Relaxed structures from a DFT study of gaseous RhCp(NH3); name: ammine(cyclopentadienyl)rhodium

They can include metastable forms and fragments. An ion may have rearranged or come apart. Learned potentials proposed many of the starting structures.

The neutral form of RhCp(NH3) (5 C, 8 H, 1 N and 1 Rh atoms, triplet), relaxed in ωB97X-D3(BJ):
15
pbc="F F F"
Rh -0.373 -0.499 0.55
C -1.066 0.624 -1.285
C 0.135 1.274 -0.874
C 1.2 0.328 -0.951
C 0.659 -0.911 -1.41
C -0.746 -0.731 -1.619
H -2.048 1.089 -1.371
H 0.225 2.318 -0.572
H 2.248 0.521 -0.721
H 1.224 -1.821 -1.609
H -1.434 -1.471 -2.028
N -0.052 -0.223 2.706
H -0.91 0.013 3.193
H 0.602 0.539 2.843
H 0.337 -1.049 3.149

The cation of RhCp(NH3) (5 C, 8 H, 1 N and 1 Rh atoms, charge +1, doublet), relaxed in ωB97X-D3(BJ):
15
pbc="F F F"
Rh -0.444 -0.561 0.472
C -1.097 0.606 -1.313
C 0.015 1.195 -0.668
C 1.132 0.249 -0.735
C 0.687 -0.906 -1.419
C -0.714 -0.728 -1.673
H -2.087 1.047 -1.434
H 0.06 2.2 -0.248
H 2.144 0.434 -0.372
H 1.273 -1.799 -1.635
H -1.367 -1.466 -2.143
N 0.031 -0.131 2.516
H -0.784 0.135 3.067
H 0.688 0.642 2.586
H 0.464 -0.918 2.998

The anion of RhCp(NH3) (5 C, 8 H, 1 N and 1 Rh atoms, charge -1, doublet), relaxed in ωB97X-D3(BJ):
15
pbc="F F F"
Rh -0.13 -0.77 0.749
C -0.977 0.825 -1.346
C 0.239 1.536 -1.218
C 1.305 0.608 -1.181
C 0.755 -0.71 -1.311
C -0.67 -0.574 -1.417
H -1.979 1.26 -1.399
H 0.333 2.619 -1.089
H 2.369 0.846 -1.087
H 1.329 -1.623 -1.489
H -1.374 -1.364 -1.692
N -0.283 -0.673 2.874
H -1.175 -1.061 3.16
H -0.212 0.297 3.163
H 0.469 -1.217 3.283
